Relaxed surfaces of FeSn2 (I4/mcm)

Miller indices refer to the conventional cell with roughly a = 6.5 Å, c = 5.3 Å. A slab's termination, or an adsorbate's site, needn't be the most stable one. Unless it was free, the lattice is the bulk crystal's, which may come from another functional.

A (110) slab (8 Fe and 16 Sn atoms), relaxed in RPBE with the first 12 atoms held:
24
Lattice="5.3817 0 0 0 9.4004 0 0 0 22.1603" pbc="T T F"
Sn 0 2.35 5.738
Sn 2.691 7.05 5.738
Fe 1.345 0 6.807
Fe 4.036 0 6.807
Fe 1.345 4.7 6.807
Fe 4.036 4.7 6.807
Sn 2.691 2.35 7.136
Sn 0 7.05 7.136
Sn 0 0.83 9.07
Sn 0 3.87 9.07
Sn 2.691 5.53 9.07
Sn 2.691 8.57 9.07
Sn 2.691 2.35 10.657
Sn 0 7.05 10.657
Fe 1.345 0 11.38
Fe 4.036 0 11.38
Fe 1.345 4.7 11.38
Fe 4.036 4.7 11.38
Sn 0 2.35 12.354
Sn 2.691 7.05 12.354
Sn 2.691 0.79 13.825
Sn 2.691 3.91 13.825
Sn 0 5.49 13.825
Sn 0 8.611 13.825

A (110) slab with H added as an adsorbate (16 Fe, 1 H and 32 Sn atoms, net moment 0.4 μB), relaxed in RPBE with the first 24 atoms held:
49
Lattice="-10.7633 0 0 -5.3817 -9.4004 0 0 0 22.1603" pbc="T T F"
Sn -13.454 -8.606 5.82
Sn -8.072 -8.606 5.82
Sn -13.454 -5.495 5.82
Sn -8.072 -5.495 5.82
Sn -10.763 -3.906 5.82
Sn -5.382 -3.906 5.82
Sn -10.763 -0.795 5.82
Sn -5.382 -0.795 5.82
Sn -10.763 -7.05 7.346
Sn -5.382 -7.05 7.346
Sn -8.072 -2.35 7.346
Sn -2.691 -2.35 7.346
Fe -12.109 -4.7 8.24
Fe -9.418 -4.7 8.24
Fe -6.727 -4.7 8.24
Fe -4.036 -4.7 8.24
Fe -9.418 0 8.24
Fe -6.727 0 8.24
Fe -4.036 0 8.24
Fe -1.345 0 8.24
Sn -13.454 -7.05 9.07
Sn -8.072 -7.05 9.07
Sn -10.763 -2.35 9.07
Sn -5.382 -2.35 9.07
Sn -10.769 -8.557 10.555
Sn -5.376 -8.557 10.555
Sn -10.768 -5.532 10.576
Sn -5.377 -5.532 10.576
Sn -8.072 -3.84 10.587
Sn -2.691 -3.833 10.619
Sn -8.072 -0.881 10.574
Sn -2.691 -0.867 10.652
Sn -13.454 -7.12 12.323
Sn -8.072 -6.972 12.494
Fe -9.439 -9.279 12.804
Fe -6.706 -9.279 12.804
Fe -12.121 -4.8 12.832
Fe -4.024 -4.8 12.832
Fe -9.462 -4.657 12.845
Fe -6.683 -4.657 12.845
Fe -9.449 -0.031 12.83
Fe -6.696 -0.031 12.83
Sn -11.039 -2.347 12.925
Sn -5.106 -2.347 12.925
Sn -8.072 -2.344 13.739
H -2.691 -4.459 13.838
Sn -10.798 -7.048 13.856
Sn -5.347 -7.048 13.856
Sn -2.691 -1.251 14.659

A (110) slab (16 Fe and 32 Sn atoms), relaxed in RPBE with the first 24 atoms held:
48
Lattice="-10.7633 0 0 -5.3817 -9.4004 0 0 0 22.1603" pbc="T T F"
Sn -13.454 -8.606 5.82
Sn -8.072 -8.606 5.82
Sn -13.454 -5.495 5.82
Sn -8.072 -5.495 5.82
Sn -10.763 -3.906 5.82
Sn -5.382 -3.906 5.82
Sn -10.763 -0.795 5.82
Sn -5.382 -0.795 5.82
Sn -10.763 -7.05 7.346
Sn -5.382 -7.05 7.346
Sn -8.072 -2.35 7.346
Sn -2.691 -2.35 7.346
Fe -12.109 -4.7 8.24
Fe -9.418 -4.7 8.24
Fe -6.727 -4.7 8.24
Fe -4.036 -4.7 8.24
Fe -9.418 0 8.24
Fe -6.727 0 8.24
Fe -4.036 0 8.24
Fe -1.345 0 8.24
Sn -13.454 -7.05 9.07
Sn -8.072 -7.05 9.07
Sn -10.763 -2.35 9.07
Sn -5.382 -2.35 9.07
Sn -10.764 -8.545 10.576
Sn -5.381 -8.545 10.576
Sn -10.762 -5.556 10.575
Sn -5.383 -5.556 10.575
Sn -8.072 -3.843 10.578
Sn -2.691 -3.842 10.578
Sn -8.072 -0.859 10.577
Sn -2.691 -0.859 10.576
Sn -13.454 -7.054 12.526
Sn -8.072 -7.052 12.536
Sn -10.765 -2.353 12.541
Sn -5.38 -2.353 12.541
Fe -12.109 -4.702 12.834
Fe -9.42 -4.702 12.833
Fe -6.725 -4.702 12.833
Fe -4.036 -4.702 12.834
Fe -9.419 -0.004 12.833
Fe -6.726 -0.004 12.833
Fe -4.036 -0.004 12.834
Fe -1.346 -0.004 12.834
Sn -10.765 -7.055 13.916
Sn -5.38 -7.055 13.916
Sn -8.072 -2.353 13.917
Sn -2.691 -2.356 13.922
